AgGaGeSeS3 (P1)

AgGaGeSeS3 was derived from NaGaGeS4 (I-4; itself a constructed crystal) by replacing 25% of the S by Se in an ordered pattern, then replacing Na by Ag.

The geometry is from r2SCAN (our DFT code, 500 eV cutoff). Single-point runs followed with the hybrid HSE06 (our DFT code). Values from PBEsol (our DFT code) follow a separate relaxation.

Computing times, on virtual CPUs of a shared AMD EPYC server
Method | k-points | One run
r2SCAN (our DFT code) | 5×5×6 | 2.3 min on 1 CPU
PBEsol (our DFT code) | 5×5×6 | 80 s on 1 CPU
r2SCAN+D3(BJ)-ATM (our DFT code) | 5×5×6 | 65 s on 1 CPU
r2SCANh (VASP) | 3×3×3 | not given
HSE06 (our DFT code) | 3×3×3 | 64 s on 1 CPU
One run is the wall time to compute the 7-atom cell from scratch, at fixed geometry with those k-points, plus any analysis of its bands, orbitals and charges, which differs between methods.

The cell's proportions changed by 27% as it relaxed. The formation energy's elemental references include the S8 molecule.

data_AgGaGeSeS3
_symmetry_space_group_name_H-M 'P1'
_symmetry_Int_Tables_number 1
_cell_length_a 5.745
_cell_length_b 5.845
_cell_length_c 6.331
_cell_angle_alpha 116.25
_cell_angle_beta 116.36
_cell_angle_gamma 90.7
loop_
_atom_site_label
_atom_site_fract_x
_atom_site_fract_y
_atom_site_fract_z
Ag1 0.9897 0.0028 0.99
Se1 0.4068 0.8742 0.281
S1 0.1231 0.1513 0.7292
S2 0.8552 0.3886 0.2658
S3 0.6165 0.5818 0.7322
Ga1 0.503 0.4954 0.9984
Ge1 0.7557 0.2559 0.5035

At 0 K, r2SCAN finds no imaginary vibration at the zone centre.

Property | r2SCAN | HSE06 | PBEsol
Band gap (eV) | 2.10 | 2.80 | 1.59
Formation energy (eV/atom) | −0.528 | n/a | −0.426
Volume per atom (Å³) | 23.57 | n/a | 22.69
Mean static permittivity | 8.9 | n/a | 10.0
Bulk modulus (GPa) | n/a | n/a | 38
Harmonic-mean electron mass (m_e) | 0.281 | n/a | 0.234

In r2SCAN the gap is indirect; the valence edge is mainly S p, Se p and Ag d. mBEEF in the program VASP has no result, as its relaxation didn't settle in 14 steps.